Relaxed structures from a DFT study of an adlayer of OH on Si-terminated ZrSi2(021) (axes c < a < b)

They can include metastable forms and reference structures, such as a clean host or a free molecule. Learned potentials proposed many of the starting structures, and made any amorphous part.

A slab (HOSi36Zr18), relaxed in rev-vdW-DF2 with the first 30 atoms held:
56
Lattice="9.9472 0 0 -3.7619 9.2084 0 0 0 25" pbc="T T F"
Si 2.498 0.55 6
Si 4.559 3.619 6
Si 6.621 6.689 6
Si 7.399 1.712 6.352
Si -0.487 4.781 6.352
Si 1.575 7.851 6.352
Zr 9.669 0.187 7.045
Zr 1.783 3.256 7.045
Zr 3.845 6.326 7.045
Zr 4.782 1.242 7.301
Zr 6.844 4.311 7.301
Zr -1.041 7.381 7.301
Si -0.833 2.787 7.994
Si 1.229 5.856 7.994
Si 3.291 8.926 7.994
Si 2.007 0.879 8.345
Si 4.068 3.949 8.345
Si 6.13 7.018 8.345
Si 5.917 2.707 9.291
Si -1.969 5.777 9.291
Si 0.093 8.846 9.291
Si 8.756 0.8 9.642
Si 0.871 3.869 9.642
Si 2.932 6.939 9.642
Zr 3.141 2.345 10.335
Zr 5.202 5.414 10.335
Zr -2.683 8.484 10.335
Zr 6.14 0.33 10.591
Zr 8.202 3.4 10.591
Zr 0.316 6.469 10.591
Si 0.519 1.895 11.27
Si 2.564 4.941 11.274
Si 4.623 8.025 11.255
Si 5.404 3.041 11.663
Si -2.454 6.1 11.65
Si -0.41 9.195 11.656
Si 7.243 1.809 12.589
Si -0.638 4.884 12.595
Si 1.422 7.957 12.586
Si -3.541 9.119 12.944
Si 2.288 2.914 13.027
Si 4.302 5.968 12.994
Zr 4.585 1.37 13.648
Zr 6.638 4.42 13.639
Zr -1.23 7.535 13.627
Zr -0.374 2.484 13.858
Zr 1.684 5.544 13.864
Zr 3.756 8.615 13.884
Si 6.065 7.08 14.32
Si 1.825 0.974 14.554
Si 3.901 4.056 14.559
Si 7.05 1.955 14.93
Si -0.841 5.023 14.937
Si 1.216 8.083 14.924
O 5.059 7.768 15.599
H 5.509 8.402 16.191

A slab (HOSi36Zr18), relaxed in rev-vdW-DF2 with the first 30 atoms held:
56
Lattice="9.9472 0 0 -3.7619 9.2084 0 0 0 25" pbc="T T F"
Si 2.498 0.55 6
Si 4.559 3.619 6
Si 6.621 6.689 6
Si 7.399 1.712 6.352
Si -0.487 4.781 6.352
Si 1.575 7.851 6.352
Zr 9.669 0.187 7.045
Zr 1.783 3.256 7.045
Zr 3.845 6.326 7.045
Zr 4.782 1.242 7.301
Zr 6.844 4.311 7.301
Zr -1.041 7.381 7.301
Si -0.833 2.787 7.994
Si 1.229 5.856 7.994
Si 3.291 8.926 7.994
Si 2.007 0.879 8.345
Si 4.068 3.949 8.345
Si 6.13 7.018 8.345
Si 5.917 2.707 9.291
Si -1.969 5.777 9.291
Si 0.093 8.846 9.291
Si 8.756 0.8 9.642
Si 0.871 3.869 9.642
Si 2.932 6.939 9.642
Zr 3.141 2.345 10.335
Zr 5.202 5.414 10.335
Zr -2.683 8.484 10.335
Zr 6.14 0.33 10.591
Zr 8.202 3.4 10.591
Zr 0.316 6.469 10.591
Si 0.516 1.882 11.281
Si 2.576 4.95 11.281
Si 4.639 8.02 11.276
Si 5.396 3.042 11.654
Si -2.494 6.13 11.677
Si -0.414 9.201 11.654
Si 7.236 1.825 12.593
Si -0.678 4.91 12.635
Si 1.408 7.959 12.593
Si 2.282 2.921 12.961
Si 4.31 6.012 13.008
Si -3.573 9.084 13.008
Zr 4.573 1.383 13.64
Zr 6.566 4.437 13.628
Zr -1.262 7.591 13.628
Zr -0.362 2.512 13.862
Zr 1.661 5.524 13.862
Zr 3.728 8.632 13.87
Si 1.828 1.008 14.516
Si 3.882 4.066 14.516
Si 5.925 7.156 14.55
Si 7.059 1.976 14.933
Si 1.203 8.065 14.933
Si -1.174 5.243 15.037
O 0.333 4.231 15.381
H 0.604 4.049 16.302

A slab (H4O4Si36Zr18), relaxed in rev-vdW-DF2 with the first 30 atoms held:
62
Lattice="9.9472 0 0 -3.7619 9.2084 0 0 0 25" pbc="T T F"
Si 2.498 0.55 6
Si 4.559 3.619 6
Si 6.621 6.689 6
Si 7.399 1.712 6.352
Si -0.487 4.781 6.352
Si 1.575 7.851 6.352
Zr 9.669 0.187 7.045
Zr 1.783 3.256 7.045
Zr 3.845 6.326 7.045
Zr 4.782 1.242 7.301
Zr 6.844 4.311 7.301
Zr -1.041 7.381 7.301
Si -0.833 2.787 7.994
Si 1.229 5.856 7.994
Si 3.291 8.926 7.994
Si 2.007 0.879 8.345
Si 4.068 3.949 8.345
Si 6.13 7.018 8.345
Si 5.917 2.707 9.291
Si -1.969 5.777 9.291
Si 0.093 8.846 9.291
Si 8.756 0.8 9.642
Si 0.871 3.869 9.642
Si 2.932 6.939 9.642
Zr 3.141 2.345 10.335
Zr 5.202 5.414 10.335
Zr -2.683 8.484 10.335
Zr 6.14 0.33 10.591
Zr 8.202 3.4 10.591
Zr 0.316 6.469 10.591
Si 2.546 4.946 11.237
Si 4.626 8.034 11.248
Si 0.493 1.87 11.269
Si 5.458 3.011 11.634
Si -2.428 6.091 11.647
Si -0.39 9.149 11.657
Si 7.3 1.781 12.578
Si -0.604 4.866 12.593
Si 1.451 7.935 12.584
Si 2.252 3.005 12.873
Si 4.3 6.006 12.93
Si -3.481 9.12 12.988
Zr 4.588 1.369 13.616
Zr 6.675 4.406 13.627
Zr -1.204 7.455 13.678
Zr -0.34 2.488 13.887
Zr 1.692 5.556 13.864
Zr 3.788 8.611 13.855
Si 4.014 3.975 14.331
Si 6.046 7.012 14.258
Si 2.039 0.944 14.629
Si 7.06 1.939 14.921
Si -0.847 5.004 14.944
Si 1.27 8.12 14.928
O 2.916 4.565 15.621
O 5.116 7.69 15.6
O -1.92 8.688 15.635
O 1.04 1.976 15.664
H 1.496 2.79 15.968
H 5.651 8.296 16.152
H 3.327 5.17 16.268
H -1.206 8.619 16.303

A slab (H4O4Si36Zr18), relaxed in rev-vdW-DF2 with the first 30 atoms held:
62
Lattice="9.9472 0 0 -3.7619 9.2084 0 0 0 25" pbc="T T F"
Si 2.498 0.55 6
Si 4.559 3.619 6
Si 6.621 6.689 6
Si 7.399 1.712 6.352
Si -0.487 4.781 6.352
Si 1.575 7.851 6.352
Zr 9.669 0.187 7.045
Zr 1.783 3.256 7.045
Zr 3.845 6.326 7.045
Zr 4.782 1.242 7.301
Zr 6.844 4.311 7.301
Zr -1.041 7.381 7.301
Si -0.833 2.787 7.994
Si 1.229 5.856 7.994
Si 3.291 8.926 7.994
Si 2.007 0.879 8.345
Si 4.068 3.949 8.345
Si 6.13 7.018 8.345
Si 5.917 2.707 9.291
Si -1.969 5.777 9.291
Si 0.093 8.846 9.291
Si 8.756 0.8 9.642
Si 0.871 3.869 9.642
Si 2.932 6.939 9.642
Zr 3.141 2.345 10.335
Zr 5.202 5.414 10.335
Zr -2.683 8.484 10.335
Zr 6.14 0.33 10.591
Zr 8.202 3.4 10.591
Zr 0.316 6.469 10.591
Si 0.495 1.886 11.25
Si 2.557 4.956 11.245
Si 4.622 8.034 11.257
Si 5.454 3.013 11.633
Si -2.403 6.085 11.634
Si -0.355 9.132 11.638
Si -0.565 4.833 12.577
Si 1.503 7.903 12.582
Si 7.253 1.803 12.661
Si 2.267 2.926 12.946
Si 4.337 6.014 12.941
Si -3.52 9.055 12.945
Zr 4.58 1.322 13.581
Zr 6.689 4.461 13.566
Zr -1.167 7.462 13.641
Zr -0.359 2.426 13.887
Zr 1.727 5.519 13.857
Zr 3.816 8.623 13.921
Si 4.058 3.962 14.336
Si 6.123 7.026 14.321
Si 1.982 0.889 14.355
Si -0.825 4.966 14.919
Si 1.278 8.084 14.925
Si 6.625 2.238 15.147
O 8.192 1.204 15.363
O 3.019 4.614 15.633
O 5.058 7.563 15.648
O 1.001 1.622 15.663
H 1.486 2.335 16.125
H 3.459 5.281 16.194
H 8.546 1.149 16.273
H 5.529 8.068 16.335

A slab (H4O4Si36Zr18), relaxed in rev-vdW-DF2 with the first 30 atoms held:
62
Lattice="9.9472 0 0 -3.7619 9.2084 0 0 0 25" pbc="T T F"
Si 2.498 0.55 6
Si 4.559 3.619 6
Si 6.621 6.689 6
Si 7.399 1.712 6.352
Si -0.487 4.781 6.352
Si 1.575 7.851 6.352
Zr 9.669 0.187 7.045
Zr 1.783 3.256 7.045
Zr 3.845 6.326 7.045
Zr 4.782 1.242 7.301
Zr 6.844 4.311 7.301
Zr -1.041 7.381 7.301
Si -0.833 2.787 7.994
Si 1.229 5.856 7.994
Si 3.291 8.926 7.994
Si 2.007 0.879 8.345
Si 4.068 3.949 8.345
Si 6.13 7.018 8.345
Si 5.917 2.707 9.291
Si -1.969 5.777 9.291
Si 0.093 8.846 9.291
Si 8.756 0.8 9.642
Si 0.871 3.869 9.642
Si 2.932 6.939 9.642
Zr 3.141 2.345 10.335
Zr 5.202 5.414 10.335
Zr -2.683 8.484 10.335
Zr 6.14 0.33 10.591
Zr 8.202 3.4 10.591
Zr 0.316 6.469 10.591
Si 2.548 4.948 11.24
Si 0.494 1.873 11.263
Si 4.634 8.04 11.252
Si 5.457 3.011 11.633
Si -2.424 6.093 11.655
Si -0.391 9.146 11.662
Si 7.302 1.785 12.577
Si -0.606 4.864 12.598
Si 1.458 7.931 12.576
Si 2.245 3.002 12.857
Si 4.28 5.996 12.934
Si -3.49 9.124 12.976
Zr 4.596 1.362 13.611
Zr 6.664 4.407 13.636
Zr -1.197 7.461 13.705
Zr 3.792 8.622 13.848
Zr -0.334 2.482 13.882
Zr 1.682 5.552 13.869
Si 6.05 7.008 14.22
Si 4 3.951 14.338
Si 2.093 0.959 14.681
Si 7.066 1.944 14.921
Si 1.283 8.119 14.921
Si -0.856 4.996 14.951
O 2.848 4.471 15.622
O 5.254 7.823 15.604
O 1.052 1.986 15.664
O -1.817 8.725 15.665
H 1.497 2.809 15.963
H -2.721 8.581 16.024
H 4.894 7.247 16.302
H 3.216 4.94 16.39

A slab (H4O4Si36Zr18), relaxed in rev-vdW-DF2 with the first 30 atoms held:
62
Lattice="9.9472 0 0 -3.7619 9.2084 0 0 0 25" pbc="T T F"
Si 2.498 0.55 6
Si 4.559 3.619 6
Si 6.621 6.689 6
Si 7.399 1.712 6.352
Si -0.487 4.781 6.352
Si 1.575 7.851 6.352
Zr 9.669 0.187 7.045
Zr 1.783 3.256 7.045
Zr 3.845 6.326 7.045
Zr 4.782 1.242 7.301
Zr 6.844 4.311 7.301
Zr -1.041 7.381 7.301
Si -0.833 2.787 7.994
Si 1.229 5.856 7.994
Si 3.291 8.926 7.994
Si 2.007 0.879 8.345
Si 4.068 3.949 8.345
Si 6.13 7.018 8.345
Si 5.917 2.707 9.291
Si -1.969 5.777 9.291
Si 0.093 8.846 9.291
Si 8.756 0.8 9.642
Si 0.871 3.869 9.642
Si 2.932 6.939 9.642
Zr 3.141 2.345 10.335
Zr 5.202 5.414 10.335
Zr -2.683 8.484 10.335
Zr 6.14 0.33 10.591
Zr 8.202 3.4 10.591
Zr 0.316 6.469 10.591
Si 0.495 1.887 11.244
Si 2.562 4.961 11.248
Si 4.624 8.034 11.253
Si 5.454 3.019 11.637
Si -2.407 6.085 11.641
Si -0.355 9.132 11.638
Si -0.573 4.835 12.582
Si 1.504 7.899 12.579
Si 7.254 1.812 12.653
Si 2.267 2.922 12.922
Si 4.326 6.012 12.953
Si -3.51 9.052 12.954
Zr 4.587 1.317 13.577
Zr 6.676 4.471 13.595
Zr -1.155 7.464 13.645
Zr -0.356 2.427 13.88
Zr 1.717 5.509 13.855
Zr 3.814 8.632 13.891
Si 4.042 3.94 14.336
Si 6.123 7.049 14.339
Si 1.988 0.899 14.354
Si -0.831 4.965 14.926
Si 1.291 8.077 14.925
Si 6.655 2.213 15.15
O 8.21 1.192 15.326
O 1.025 1.67 15.643
O 2.915 4.463 15.63
O 5.13 7.743 15.651
H 1.51 2.411 16.059
H 8.577 0.954 16.201
H 4.736 7.078 16.242
H 3.287 4.915 16.406

A slab (H6O6Si36Zr18), relaxed in rev-vdW-DF2 with the first 30 atoms held:
66
Lattice="9.9472 0 0 -3.7619 9.2084 0 0 0 25" pbc="T T F"
Si 2.498 0.55 6
Si 4.559 3.619 6
Si 6.621 6.689 6
Si 7.399 1.712 6.352
Si -0.487 4.781 6.352
Si 1.575 7.851 6.352
Zr 9.669 0.187 7.045
Zr 1.783 3.256 7.045
Zr 3.845 6.326 7.045
Zr 4.782 1.242 7.301
Zr 6.844 4.311 7.301
Zr -1.041 7.381 7.301
Si -0.833 2.787 7.994
Si 1.229 5.856 7.994
Si 3.291 8.926 7.994
Si 2.007 0.879 8.345
Si 4.068 3.949 8.345
Si 6.13 7.018 8.345
Si 5.917 2.707 9.291
Si -1.969 5.777 9.291
Si 0.093 8.846 9.291
Si 8.756 0.8 9.642
Si 0.871 3.869 9.642
Si 2.932 6.939 9.642
Zr 3.141 2.345 10.335
Zr 5.202 5.414 10.335
Zr -2.683 8.484 10.335
Zr 6.14 0.33 10.591
Zr 8.202 3.4 10.591
Zr 0.316 6.469 10.591
Si 2.542 4.94 11.246
Si 0.492 1.875 11.266
Si 4.629 8.043 11.253
Si 5.459 3 11.636
Si -2.41 6.095 11.632
Si -0.38 9.132 11.65
Si 7.289 1.792 12.599
Si -0.601 4.856 12.599
Si 1.476 7.934 12.599
Si 2.234 2.986 12.895
Si 4.284 6.022 12.916
Si -3.456 9.105 12.974
Zr 4.551 1.361 13.596
Zr 6.656 4.44 13.569
Zr -1.184 7.447 13.682
Zr -0.36 2.468 13.879
Zr 1.672 5.562 13.887
Zr 3.81 8.649 13.902
Si 6.059 7.005 14.214
Si 4.01 3.987 14.315
Si 2.025 0.925 14.628
Si 1.286 8.158 14.945
Si -0.9 4.967 14.95
Si 6.646 2.236 15.239
O 8.164 1.25 15.362
O 2.953 4.594 15.634
O 5.169 7.63 15.611
O -1.937 8.667 15.649
O 1.024 1.951 15.685
H 1.48 2.772 15.963
H 5.79 8.163 16.15
H 3.372 5.26 16.212
H 8.446 1.153 16.294
H -1.211 8.599 16.303
O 6.531 2.28 16.926
H 5.759 2.769 17.255

A slab (H6O6Si36Zr18), relaxed in rev-vdW-DF2 with the first 30 atoms held:
66
Lattice="9.9472 0 0 -3.7619 9.2084 0 0 0 25" pbc="T T F"
Si 2.498 0.55 6
Si 4.559 3.619 6
Si 6.621 6.689 6
Si 7.399 1.712 6.352
Si -0.487 4.781 6.352
Si 1.575 7.851 6.352
Zr 9.669 0.187 7.045
Zr 1.783 3.256 7.045
Zr 3.845 6.326 7.045
Zr 4.782 1.242 7.301
Zr 6.844 4.311 7.301
Zr -1.041 7.381 7.301
Si -0.833 2.787 7.994
Si 1.229 5.856 7.994
Si 3.291 8.926 7.994
Si 2.007 0.879 8.345
Si 4.068 3.949 8.345
Si 6.13 7.018 8.345
Si 5.917 2.707 9.291
Si -1.969 5.777 9.291
Si 0.093 8.846 9.291
Si 8.756 0.8 9.642
Si 0.871 3.869 9.642
Si 2.932 6.939 9.642
Zr 3.141 2.345 10.335
Zr 5.202 5.414 10.335
Zr -2.683 8.484 10.335
Zr 6.14 0.33 10.591
Zr 8.202 3.4 10.591
Zr 0.316 6.469 10.591
Si 0.501 1.897 11.26
Si 2.565 4.956 11.27
Si 4.609 8.017 11.266
Si 5.458 3.036 11.637
Si -2.42 6.063 11.639
Si -0.365 9.138 11.637
Si 7.271 1.795 12.604
Si -0.588 4.842 12.61
Si 1.464 7.939 12.612
Si -3.569 9.069 12.935
Si 2.28 2.982 12.961
Si 4.333 5.947 12.996
Zr 4.562 1.407 13.527
Zr 6.666 4.409 13.626
Zr -1.228 7.483 13.612
Zr -0.391 2.445 13.905
Zr 1.705 5.583 13.896
Zr 3.777 8.618 13.922
Si 1.96 0.92 14.316
Si 6.099 7.02 14.316
Si 3.893 4.016 14.597
Si -0.834 5.02 14.963
Si 6.483 2.191 15.311
Si 0.831 8.464 15.254
O 8.087 1.245 15.359
O 2.316 7.409 15.382
O 1.003 1.611 15.656
O 5.125 7.68 15.651
H 1.486 2.349 16.087
H 5.67 8.263 16.212
H 8.345 1.15 16.299
H 2.622 7.222 16.292
O 0.769 8.701 16.946
O 6.272 2.09 16.978
H 5.586 1.44 17.232
H -0.135 8.724 17.3

A slab (H6O6Si36Zr18), relaxed in rev-vdW-DF2 with the first 30 atoms held:
66
Lattice="9.9472 0 0 -3.7619 9.2084 0 0 0 25" pbc="T T F"
Si 2.498 0.55 6
Si 4.559 3.619 6
Si 6.621 6.689 6
Si 7.399 1.712 6.352
Si -0.487 4.781 6.352
Si 1.575 7.851 6.352
Zr 9.669 0.187 7.045
Zr 1.783 3.256 7.045
Zr 3.845 6.326 7.045
Zr 4.782 1.242 7.301
Zr 6.844 4.311 7.301
Zr -1.041 7.381 7.301
Si -0.833 2.787 7.994
Si 1.229 5.856 7.994
Si 3.291 8.926 7.994
Si 2.007 0.879 8.345
Si 4.068 3.949 8.345
Si 6.13 7.018 8.345
Si 5.917 2.707 9.291
Si -1.969 5.777 9.291
Si 0.093 8.846 9.291
Si 8.756 0.8 9.642
Si 0.871 3.869 9.642
Si 2.932 6.939 9.642
Zr 3.141 2.345 10.335
Zr 5.202 5.414 10.335
Zr -2.683 8.484 10.335
Zr 6.14 0.33 10.591
Zr 8.202 3.4 10.591
Zr 0.316 6.469 10.591
Si 0.504 1.903 11.262
Si 2.568 4.957 11.273
Si 4.609 8.018 11.261
Si 5.459 3.029 11.638
Si -2.42 6.067 11.628
Si -0.359 9.152 11.642
Si 7.277 1.786 12.605
Si -0.59 4.842 12.602
Si 1.463 7.941 12.612
Si -3.569 9.078 12.947
Si 2.29 2.984 12.978
Si 4.318 5.958 12.96
Zr 4.581 1.415 13.57
Zr 6.657 4.437 13.593
Zr -1.235 7.486 13.578
Zr -0.392 2.451 13.905
Zr 1.696 5.585 13.89
Zr 3.764 8.59 13.923
Si 1.964 0.923 14.329
Si 6.104 7.035 14.289
Si 3.922 4.064 14.603
Si -0.848 5.034 14.95
Si 6.555 2.169 15.282
Si 0.79 8.45 15.252
O 8.085 1.201 15.373
O 2.269 7.397 15.415
O 1.001 1.636 15.649
O 5.132 7.664 15.637
H 1.479 2.385 16.066
H 4.761 6.903 16.128
H 8.424 1.023 16.275
H 2.426 7.211 16.363
O 0.61 8.452 16.933
O 6.513 2.369 16.953
H 5.73 2.858 17.256
H -0.213 8.857 17.251

A slab (H6O6Si36Zr18), relaxed in rev-vdW-DF2 with the first 30 atoms held:
66
Lattice="9.9472 0 0 -3.7619 9.2084 0 0 0 25" pbc="T T F"
Si 2.498 0.55 6
Si 4.559 3.619 6
Si 6.621 6.689 6
Si 7.399 1.712 6.352
Si -0.487 4.781 6.352
Si 1.575 7.851 6.352
Zr 9.669 0.187 7.045
Zr 1.783 3.256 7.045
Zr 3.845 6.326 7.045
Zr 4.782 1.242 7.301
Zr 6.844 4.311 7.301
Zr -1.041 7.381 7.301
Si -0.833 2.787 7.994
Si 1.229 5.856 7.994
Si 3.291 8.926 7.994
Si 2.007 0.879 8.345
Si 4.068 3.949 8.345
Si 6.13 7.018 8.345
Si 5.917 2.707 9.291
Si -1.969 5.777 9.291
Si 0.093 8.846 9.291
Si 8.756 0.8 9.642
Si 0.871 3.869 9.642
Si 2.932 6.939 9.642
Zr 3.141 2.345 10.335
Zr 5.202 5.414 10.335
Zr -2.683 8.484 10.335
Zr 6.14 0.33 10.591
Zr 8.202 3.4 10.591
Zr 0.316 6.469 10.591
Si 0.491 1.884 11.248
Si 2.559 4.961 11.26
Si 4.617 8.032 11.256
Si 5.49 3.009 11.629
Si -2.398 6.066 11.624
Si -0.363 9.131 11.627
Si 7.314 1.766 12.592
Si -0.559 4.821 12.596
Si 1.45 7.936 12.671
Si 2.256 2.944 12.938
Si 4.346 6.007 12.935
Si -3.543 9.056 12.948
Zr 4.592 1.39 13.522
Zr 6.697 4.428 13.584
Zr -1.226 7.45 13.601
Zr -0.358 2.425 13.883
Zr 1.735 5.561 13.939
Zr 3.788 8.597 13.919
Si 1.997 0.892 14.338
Si 4.059 3.962 14.303
Si 6.118 7.003 14.321
Si -0.826 4.979 14.943
Si 6.61 2.23 15.239
Si 0.791 8.437 15.15
O 8.119 1.232 15.378
O 2.354 7.399 15.399
O 1.009 1.587 15.661
O 3.042 4.526 15.662
O 5.139 7.648 15.675
H 1.483 2.297 16.137
H 5.694 8.243 16.215
H 8.408 1.168 16.31
H 3.54 5.124 16.251
H 2.639 7.319 16.331
O 6.475 2.251 16.93
H 5.658 2.666 17.251

A slab (H8O8Si36Zr18), relaxed in rev-vdW-DF2 with the first 30 atoms held:
70
Lattice="9.9472 0 0 -3.7619 9.2084 0 0 0 25" pbc="T T F"
Si 2.498 0.55 6
Si 4.559 3.619 6
Si 6.621 6.689 6
Si 7.399 1.712 6.352
Si -0.487 4.781 6.352
Si 1.575 7.851 6.352
Zr 9.669 0.187 7.045
Zr 1.783 3.256 7.045
Zr 3.845 6.326 7.045
Zr 4.782 1.242 7.301
Zr 6.844 4.311 7.301
Zr -1.041 7.381 7.301
Si -0.833 2.787 7.994
Si 1.229 5.856 7.994
Si 3.291 8.926 7.994
Si 2.007 0.879 8.345
Si 4.068 3.949 8.345
Si 6.13 7.018 8.345
Si 5.917 2.707 9.291
Si -1.969 5.777 9.291
Si 0.093 8.846 9.291
Si 8.756 0.8 9.642
Si 0.871 3.869 9.642
Si 2.932 6.939 9.642
Zr 3.141 2.345 10.335
Zr 5.202 5.414 10.335
Zr -2.683 8.484 10.335
Zr 6.14 0.33 10.591
Zr 8.202 3.4 10.591
Zr 0.316 6.469 10.591
Si 2.542 4.94 11.24
Si 0.493 1.872 11.262
Si 4.622 8.052 11.253
Si 5.46 2.98 11.628
Si -2.411 6.095 11.624
Si -0.377 9.145 11.655
Si -0.598 4.844 12.591
Si 1.484 7.932 12.571
Si 7.239 1.829 12.688
Si 2.25 2.966 12.921
Si 4.285 6.056 12.922
Si -3.464 9.113 12.978
Zr 4.581 1.359 13.635
Zr 6.65 4.429 13.585
Zr -1.192 7.452 13.65
Zr -0.342 2.463 13.873
Zr 1.688 5.58 13.872
Zr 3.797 8.662 13.926
Si 6.056 7.017 14.228
Si 4.013 4.042 14.265
Si 2.022 0.864 14.619
Si -0.879 4.974 14.939
Si 1.318 8.087 15.016
O 8.012 1.38 15.445
O 2.965 4.537 15.622
O 5.219 7.696 15.627
O 1.015 1.892 15.676
Si 6.771 2.732 15.691
O -1.857 8.623 15.658
O 5.331 1.815 15.853
H 1.483 2.701 15.973
H 5.873 8.22 16.138
H 8.449 1.209 16.305
H 3.408 5.11 16.276
H -1.067 8.576 16.265
H 5.233 1.061 16.484
O 0.716 8.51 16.652
O 7.153 2.978 17.314
H 0.962 7.854 17.33
H 7.628 3.811 17.47

A slab (H8O8Si36Zr18), relaxed in rev-vdW-DF2 with the first 30 atoms held:
70
Lattice="9.9472 0 0 -3.7619 9.2084 0 0 0 25" pbc="T T F"
Si 2.498 0.55 6
Si 4.559 3.619 6
Si 6.621 6.689 6
Si 7.399 1.712 6.352
Si -0.487 4.781 6.352
Si 1.575 7.851 6.352
Zr 9.669 0.187 7.045
Zr 1.783 3.256 7.045
Zr 3.845 6.326 7.045
Zr 4.782 1.242 7.301
Zr 6.844 4.311 7.301
Zr -1.041 7.381 7.301
Si -0.833 2.787 7.994
Si 1.229 5.856 7.994
Si 3.291 8.926 7.994
Si 2.007 0.879 8.345
Si 4.068 3.949 8.345
Si 6.13 7.018 8.345
Si 5.917 2.707 9.291
Si -1.969 5.777 9.291
Si 0.093 8.846 9.291
Si 8.756 0.8 9.642
Si 0.871 3.869 9.642
Si 2.932 6.939 9.642
Zr 3.141 2.345 10.335
Zr 5.202 5.414 10.335
Zr -2.683 8.484 10.335
Zr 6.14 0.33 10.591
Zr 8.202 3.4 10.591
Zr 0.316 6.469 10.591
Si 2.546 4.955 11.249
Si 4.613 8.03 11.23
Si 0.496 1.893 11.256
Si 5.474 2.986 11.63
Si -2.396 6.072 11.64
Si -0.357 9.139 11.646
Si 7.328 1.782 12.595
Si 1.48 7.896 12.589
Si -0.631 4.873 12.676
Si 2.3 2.915 12.96
Si 4.299 5.968 12.954
Si -3.523 9.073 12.97
Zr 4.665 1.316 13.592
Zr 6.676 4.395 13.598
Zr -1.187 7.472 13.637
Zr -0.32 2.456 13.916
Zr 1.702 5.513 13.904
Zr 3.773 8.626 13.894
Si 2.03 0.887 14.328
Si 6.045 6.998 14.271
Si 4.064 3.934 14.365
Si 7.122 1.942 15.089
Si 1.335 8.016 15.051
O 0.096 4.391 15.432
O 5.133 7.674 15.631
O 0.984 1.468 15.66
O 3.017 4.592 15.661
Si -1.64 4.981 15.696
O -1.334 6.668 15.846
H 3.476 5.249 16.22
H 5.641 8.31 16.171
H 1.464 2.026 16.3
H 0.492 4.2 16.307
H -0.612 7.032 16.432
O 0.799 8.097 16.716
O 6.726 2.148 16.77
H 0.496 8.983 16.989
H 6.733 1.305 17.258
O -1.769 4.495 17.28
H 7.637 3.674 17.362

A slab (H8O8Si36Zr18), relaxed in rev-vdW-DF2 with the first 30 atoms held:
70
Lattice="9.9472 0 0 -3.7619 9.2084 0 0 0 25" pbc="T T F"
Si 2.498 0.55 6
Si 4.559 3.619 6
Si 6.621 6.689 6
Si 7.399 1.712 6.352
Si -0.487 4.781 6.352
Si 1.575 7.851 6.352
Zr 9.669 0.187 7.045
Zr 1.783 3.256 7.045
Zr 3.845 6.326 7.045
Zr 4.782 1.242 7.301
Zr 6.844 4.311 7.301
Zr -1.041 7.381 7.301
Si -0.833 2.787 7.994
Si 1.229 5.856 7.994
Si 3.291 8.926 7.994
Si 2.007 0.879 8.345
Si 4.068 3.949 8.345
Si 6.13 7.018 8.345
Si 5.917 2.707 9.291
Si -1.969 5.777 9.291
Si 0.093 8.846 9.291
Si 8.756 0.8 9.642
Si 0.871 3.869 9.642
Si 2.932 6.939 9.642
Zr 3.141 2.345 10.335
Zr 5.202 5.414 10.335
Zr -2.683 8.484 10.335
Zr 6.14 0.33 10.591
Zr 8.202 3.4 10.591
Zr 0.316 6.469 10.591
Si 2.547 4.944 11.243
Si 4.623 8.05 11.246
Si 0.494 1.871 11.261
Si 5.461 2.989 11.63
Si -2.413 6.095 11.632
Si -0.377 9.146 11.659
Si -0.599 4.841 12.593
Si 1.483 7.927 12.563
Si 7.241 1.841 12.683
Si 2.253 2.965 12.905
Si 4.29 6.056 12.924
Si -3.458 9.101 12.998
Zr 4.594 1.362 13.628
Zr 6.642 4.446 13.61
Zr -1.177 7.449 13.662
Zr -0.338 2.461 13.869
Zr 1.687 5.573 13.865
Zr 3.783 8.66 13.892
Si 4.004 4.026 14.264
Si 6.052 7.04 14.275
Si 2.035 0.865 14.623
Si -0.87 4.97 14.944
Si 1.342 8.077 15.008
O 8.028 1.367 15.415
O 2.906 4.439 15.618
O 5.155 7.797 15.61
O -1.773 8.63 15.637
O 1.044 1.907 15.663
Si 6.8 2.712 15.697
O 5.351 1.806 15.859
H 1.524 2.724 15.923
H 8.485 1.106 16.243
H -0.981 8.6 16.241
H 4.788 7.166 16.253
H 3.322 4.847 16.398
H 5.264 1.045 16.483
O 0.77 8.509 16.654
O 7.178 2.959 17.319
H 0.956 7.822 17.32
H 7.738 3.739 17.462
